Relaxed structures from a DFT study of the reaction O-AlMe(OiPr)* → O-AlMe(OH)* + MeCH=CH2 (alkene elimination; following O-H* + AlMe2(OiPr) → O-AlMe(OiPr)* + CH4; the grafted Al is bonded to one O and one OH of the surface) on α-cristobalite SiO2(101) with 4.9 single silanols per nm²

They can include metastable forms and reference structures, such as a clean host or a free molecule. Learned potentials proposed many of the starting structures, and made any amorphous part.

A slab (AlCH19O65Si32), relaxed in r2SCAN+rVV10 with the first 40 atoms held:
118
Lattice="12.8567 0 0 -2.0524 12.6918 0 0 0 25" pbc="T T F"
H 7.08 2.814 6
H 3.353 5.987 6
H -0.375 9.16 6
H 8.755 12.333 6
H 1.73 0.184 6.474
H 10.859 3.357 6.474
H 7.132 6.53 6.474
H 3.405 9.703 6.474
O 5.86 1.102 7.332
O 2.133 4.275 7.332
O 11.262 7.448 7.332
O 7.535 10.621 7.332
Si 6.589 2.542 7.355
Si 2.862 5.715 7.355
Si -0.866 8.888 7.355
Si 8.264 12.061 7.355
Si 2.254 0.294 7.843
O 9.266 0.518 7.774
Si 11.383 3.467 7.843
O 5.539 3.691 7.774
Si 7.656 6.64 7.843
O 1.812 6.864 7.774
Si 3.929 9.813 7.843
O 10.942 10.037 7.774
O 0 2.816 7.898
O 9.129 5.989 7.898
O 5.402 9.162 7.898
O 1.675 12.335 7.898
Si 5.232 0.017 8.345
O 2.383 1.84 8.29
Si 1.505 3.19 8.345
O 11.512 5.013 8.29
Si 10.634 6.363 8.345
O 7.785 8.186 8.29
Si 6.907 9.536 8.345
O 4.058 11.358 8.29
O 7.806 2.577 8.414
O 4.078 5.75 8.414
O 0.351 8.923 8.414
O 9.48 12.096 8.414
Si 1.65 8.063 8.85
Si 9.106 1.719 8.856
O 10.406 2.675 8.865
Si 5.378 4.894 8.856
O 6.68 5.849 8.862
O 2.952 9.02 8.863
Si 10.782 11.236 8.856
O -0.777 12.197 8.862
O 5.217 0.673 9.819
O 1.516 3.835 9.82
O 10.647 7.005 9.824
O 6.937 10.19 9.819
O 1.456 7.459 10.334
O 8.924 1.147 10.364
O 5.196 4.347 10.365
O 10.608 10.652 10.352
O 5.452 8.531 11.206
Si 6.254 9.934 11.247
Si 4.518 0.467 11.258
O 0.038 2.204 11.254
Si 0.835 3.617 11.262
O 9.183 5.358 11.253
Si 9.97 6.776 11.264
O 1.677 11.75 11.257
O 3.554 1.703 11.615
O -0.181 4.836 11.572
O 8.952 7.989 11.587
O 5.225 11.142 11.575
Si 9.39 1.369 11.902
Si 5.645 4.571 11.908
Si 1.917 7.72 11.864
Si 11.073 10.88 11.892
O 3.39 7.113 12.136
O 10.856 0.777 12.192
O 7.113 3.961 12.177
O 2.047 9.292 12.166
O -0.323 10.274 12.185
O -1.684 12.454 12.229
O 5.729 0.475 12.35
O 9.469 2.932 12.282
O 5.773 6.141 12.285
Si 12.417 1.145 12.394
O 1.983 3.657 12.394
Si 8.664 4.326 12.398
O 11.123 6.805 12.397
Si 4.929 7.511 12.363
O 7.394 9.963 12.392
Si 1.233 10.674 12.409
Si -0.402 5.947 12.733
Si 8.729 9.108 12.74
Si 4.984 12.305 12.657
O 8.326 0.555 12.838
Si 3.307 2.808 12.791
O 0.863 6.95 12.824
O 9.991 10.112 12.827
O 4.582 3.811 12.851
O 5.154 8.267 13.8
O 1.607 11.27 13.831
O -0.169 1.801 13.858
O 8.917 5.008 13.857
O -0.747 5.216 14.147
O 4.561 11.506 14.085
H 0.75 1.769 14.17
O 2.951 2.132 14.204
H 9.83 4.973 14.176
H 6.042 8.174 14.173
O 8.377 8.385 14.156
H 4.932 10.611 14.183
H -0.31 4.379 14.338
H 8.76 7.517 14.322
H 3.626 1.563 14.672
Al 2.817 11.605 15.018
O 4.739 0.613 15.368
H 3.351 9.312 16.01
H 5.169 1.012 16.123
C 3.12 10.3 16.421
H 2.231 10.174 17.045
H 3.941 10.569 17.092

A slab (AlCH19O65Si32), relaxed in r2SCAN+rVV10 with the first 40 atoms held:
118
Lattice="12.8567 0 0 -2.0524 12.6918 0 0 0 25" pbc="T T F"
H 7.08 2.814 6
H 3.353 5.987 6
H -0.375 9.16 6
H 8.755 12.333 6
H 1.73 0.184 6.474
H 10.859 3.357 6.474
H 7.132 6.53 6.474
H 3.405 9.703 6.474
O 5.86 1.102 7.332
O 2.133 4.275 7.332
O 11.262 7.448 7.332
O 7.535 10.621 7.332
Si 6.589 2.542 7.355
Si 2.862 5.715 7.355
Si -0.866 8.888 7.355
Si 8.264 12.061 7.355
Si 2.254 0.294 7.843
O 9.266 0.518 7.774
Si 11.383 3.467 7.843
O 5.539 3.691 7.774
Si 7.656 6.64 7.843
O 1.812 6.864 7.774
Si 3.929 9.813 7.843
O 10.942 10.037 7.774
O 0 2.816 7.898
O 9.129 5.989 7.898
O 5.402 9.162 7.898
O 1.675 12.335 7.898
Si 5.232 0.017 8.345
O 2.383 1.84 8.29
Si 1.505 3.19 8.345
O 11.512 5.013 8.29
Si 10.634 6.363 8.345
O 7.785 8.186 8.29
Si 6.907 9.536 8.345
O 4.058 11.358 8.29
O 7.806 2.577 8.414
O 4.078 5.75 8.414
O 0.351 8.923 8.414
O 9.48 12.096 8.414
Si 1.65 8.064 8.85
Si 9.106 1.719 8.856
O 10.406 2.675 8.865
Si 5.378 4.894 8.856
O 6.68 5.849 8.863
O 2.952 9.021 8.863
Si 10.782 11.236 8.855
O -0.777 12.197 8.862
O 5.219 0.675 9.818
O 1.511 3.836 9.821
O 10.645 7.007 9.823
O 6.936 10.192 9.818
O 1.461 7.46 10.334
O 10.609 10.645 10.348
O 8.928 1.145 10.363
O 5.197 4.346 10.365
O 5.452 8.537 11.209
Si 6.253 9.941 11.247
Si 4.517 0.474 11.256
O 0.029 2.218 11.266
Si 0.832 3.627 11.266
O 9.18 5.367 11.258
Si 9.967 6.784 11.264
O 1.672 11.76 11.256
O 3.556 1.713 11.61
O -0.176 4.853 11.578
O 8.951 7.999 11.585
O 5.225 11.15 11.573
Si 9.393 1.371 11.901
Si 5.647 4.573 11.907
Si 1.922 7.729 11.864
Si 11.075 10.882 11.886
O 3.392 7.119 12.144
O 10.856 0.778 12.199
O 7.115 3.963 12.179
O 2.053 9.302 12.158
O -0.322 10.277 12.185
O -1.681 12.459 12.207
O 5.725 0.481 12.35
O 9.471 2.936 12.271
O 5.775 6.144 12.279
Si 12.418 1.146 12.397
O 1.984 3.665 12.395
Si 8.665 4.328 12.399
O 11.121 6.818 12.398
Si 4.933 7.515 12.365
O 7.393 9.974 12.391
Si 1.234 10.68 12.406
Si -0.401 5.966 12.736
Si 8.729 9.119 12.737
Si 4.983 12.313 12.656
O 8.323 0.563 12.837
Si 3.307 2.814 12.789
O 0.864 6.969 12.826
O 9.992 10.121 12.826
O 4.583 3.816 12.853
O 5.165 8.263 13.805
O 1.606 11.273 13.83
O -0.162 1.775 13.87
O 8.922 4.999 13.862
O 4.561 11.515 14.085
H 0.76 1.756 14.17
O 2.951 2.134 14.199
H 9.836 4.967 14.177
O -0.752 5.25 14.156
H 6.058 8.177 14.167
O 8.371 8.399 14.155
H 4.942 10.626 14.192
H 8.78 7.548 14.341
H -0.264 4.456 14.397
H 3.625 1.564 14.669
Al 2.817 11.607 15.016
O 4.733 0.614 15.371
H 3.371 9.317 15.999
H 5.169 1.015 16.122
C 3.125 10.299 16.415
H 2.234 10.159 17.033
H 3.939 10.574 17.092

A slab (AlCH19O65Si32), relaxed in r2SCAN+rVV10 with the first 40 atoms held:
118
Lattice="12.8567 0 0 -2.0524 12.6918 0 0 0 25" pbc="T T F"
H 7.08 2.814 6
H 3.353 5.987 6
H -0.375 9.16 6
H 8.755 12.333 6
H 1.73 0.184 6.474
H 10.859 3.357 6.474
H 7.132 6.53 6.474
H 3.405 9.703 6.474
O 5.86 1.102 7.332
O 2.133 4.275 7.332
O 11.262 7.448 7.332
O 7.535 10.621 7.332
Si 6.589 2.542 7.355
Si 2.862 5.715 7.355
Si -0.866 8.888 7.355
Si 8.264 12.061 7.355
Si 2.254 0.294 7.843
O 9.266 0.518 7.774
Si 11.383 3.467 7.843
O 5.539 3.691 7.774
Si 7.656 6.64 7.843
O 1.812 6.864 7.774
Si 3.929 9.813 7.843
O 10.942 10.037 7.774
O 0 2.816 7.898
O 9.129 5.989 7.898
O 5.402 9.162 7.898
O 1.675 12.335 7.898
Si 5.232 0.017 8.345
O 2.383 1.84 8.29
Si 1.505 3.19 8.345
O 11.512 5.013 8.29
Si 10.634 6.363 8.345
O 7.785 8.186 8.29
Si 6.907 9.536 8.345
O 4.058 11.358 8.29
O 7.806 2.577 8.414
O 4.078 5.75 8.414
O 0.351 8.923 8.414
O 9.48 12.096 8.414
Si 9.107 1.719 8.854
O 10.406 2.676 8.866
Si 5.378 4.893 8.856
O 6.68 5.849 8.862
Si 1.65 8.063 8.85
O 2.952 9.021 8.862
Si 10.782 11.236 8.854
O -0.778 12.198 8.861
O 5.219 0.678 9.817
O 1.513 3.837 9.82
O 10.641 7.003 9.826
O 6.935 10.191 9.819
O 1.462 7.459 10.334
O 10.612 10.647 10.349
O 8.928 1.14 10.359
O 5.197 4.34 10.363
O 5.453 8.539 11.217
Si 6.254 9.943 11.25
Si 4.519 0.476 11.256
O 0.029 2.223 11.264
Si 0.833 3.631 11.264
O 9.174 5.375 11.27
Si 9.967 6.788 11.271
O 1.678 11.76 11.256
O 3.555 1.712 11.613
O -0.175 4.857 11.574
O 8.959 8.01 11.593
O 5.226 11.153 11.577
Si 9.398 1.37 11.895
Si 5.65 4.567 11.904
Si 1.927 7.727 11.863
Si 11.083 10.889 11.884
O 3.396 7.115 12.142
O 10.861 0.773 12.19
O 7.116 3.951 12.173
O 2.059 9.3 12.155
O -0.316 10.279 12.183
O -1.669 12.466 12.203
O 5.728 0.485 12.35
O 9.482 2.936 12.255
O 5.782 6.138 12.269
Si 12.421 1.149 12.394
O 1.984 3.668 12.394
Si 8.665 4.322 12.4
O 11.123 6.818 12.403
Si 4.938 7.507 12.366
O 7.395 9.98 12.393
Si 1.241 10.678 12.404
Si -0.397 5.967 12.736
Si 8.735 9.134 12.741
Si 4.987 12.32 12.656
O 8.329 0.568 12.836
Si 3.307 2.816 12.79
O 0.868 6.971 12.827
O 9.999 10.134 12.827
O 4.585 3.814 12.853
O 5.169 8.241 13.812
O 1.613 11.269 13.829
O -0.165 1.777 13.867
O 8.915 4.968 13.873
O 4.567 11.533 14.091
H 0.756 1.758 14.171
O 2.948 2.139 14.201
H 9.827 4.934 14.192
O -0.738 5.245 14.156
H 6.06 8.148 14.178
O 8.376 8.429 14.165
H 4.97 10.657 14.221
H -0.242 4.455 14.392
H 8.856 7.632 14.41
H 3.617 1.568 14.672
Al 2.819 11.608 15.018
O 4.722 0.612 15.379
H 3.418 9.325 15.994
H 5.16 1.015 16.128
C 3.141 10.299 16.412
H 2.246 10.13 17.017
H 3.939 10.59 17.102

A slab (AlCH19O65Si32), relaxed in r2SCAN+rVV10 with the first 40 atoms held:
118
Lattice="12.8567 0 0 -2.0524 12.6918 0 0 0 25" pbc="T T F"
H 7.08 2.814 6
H 3.353 5.987 6
H -0.375 9.16 6
H 8.755 12.333 6
H 1.73 0.184 6.474
H 10.859 3.357 6.474
H 7.132 6.53 6.474
H 3.405 9.703 6.474
O 5.86 1.102 7.332
O 2.133 4.275 7.332
O 11.262 7.448 7.332
O 7.535 10.621 7.332
Si 6.589 2.542 7.355
Si 2.862 5.715 7.355
Si -0.866 8.888 7.355
Si 8.264 12.061 7.355
Si 2.254 0.294 7.843
O 9.266 0.518 7.774
Si 11.383 3.467 7.843
O 5.539 3.691 7.774
Si 7.656 6.64 7.843
O 1.812 6.864 7.774
Si 3.929 9.813 7.843
O 10.942 10.037 7.774
O 0 2.816 7.898
O 9.129 5.989 7.898
O 5.402 9.162 7.898
O 1.675 12.335 7.898
Si 5.232 0.017 8.345
O 2.383 1.84 8.29
Si 1.505 3.19 8.345
O 11.512 5.013 8.29
Si 10.634 6.363 8.345
O 7.785 8.186 8.29
Si 6.907 9.536 8.345
O 4.058 11.358 8.29
O 7.806 2.577 8.414
O 4.078 5.75 8.414
O 0.351 8.923 8.414
O 9.48 12.096 8.414
Si 5.38 4.896 8.849
Si 9.104 1.717 8.856
O 10.408 2.672 8.867
O 6.682 5.85 8.863
Si 1.649 8.062 8.851
O 2.951 9.019 8.862
Si 10.782 11.237 8.858
O -0.778 12.199 8.862
O 5.193 0.667 9.829
O 1.522 3.829 9.823
O 10.648 7.002 9.826
O 6.965 10.196 9.81
O 1.461 7.443 10.33
O 8.894 1.149 10.358
O 5.205 4.344 10.357
O 10.619 10.664 10.361
O 5.454 8.54 11.168
Si 6.266 9.939 11.229
Si 4.541 0.432 11.291
O 0.058 2.179 11.252
Si 0.84 3.597 11.26
O 9.228 5.333 11.266
Si 9.991 6.763 11.274
O 1.691 11.724 11.285
O 5.244 11.15 11.536
O -0.183 4.804 11.581
O 8.963 7.964 11.607
O 3.567 1.657 11.709
Si 9.378 1.339 11.894
Si 5.687 4.597 11.882
Si 1.937 7.693 11.86
Si 11.087 10.868 11.904
O 10.854 0.734 12.109
O 3.418 7.091 12.113
O 7.137 3.958 12.157
O 5.825 6.166 12.245
O 2.056 9.26 12.168
O -0.311 10.261 12.195
O 9.481 2.898 12.293
Si 4.952 7.52 12.329
O -1.676 12.441 12.273
O 5.758 0.447 12.367
Si 12.396 1.12 12.372
O 2.001 3.643 12.385
Si 8.691 4.302 12.404
O 11.157 6.805 12.395
O 7.4 9.95 12.38
Si 1.251 10.644 12.44
Si -0.385 5.926 12.738
Si 8.731 9.099 12.744
Si 5.003 12.258 12.681
O 8.344 0.517 12.848
Si 3.355 2.85 12.777
O 4.601 3.873 12.835
O 0.899 6.904 12.823
O 9.999 10.095 12.828
O -0.267 1.81 13.839
O 5.18 8.276 13.764
O 8.924 4.978 13.866
O 1.628 11.214 13.864
H 6.063 8.177 14.15
H 4.952 10.47 14.084
O 4.607 11.381 14.053
H 9.828 4.94 14.207
O -0.73 5.191 14.151
O 8.358 8.4 14.166
H 0.553 1.597 14.298
O 3.123 2.215 14.264
H -0.371 4.308 14.291
H 8.793 7.572 14.395
H 3.33 2.788 15.008
H 4.389 0.975 15.107
Al 2.876 11.455 15.072
O 4.979 0.392 15.59
H 3.354 9.028 15.77
C 3.171 9.973 16.291
H 2.296 9.815 16.927
H 4.018 10.146 16.961
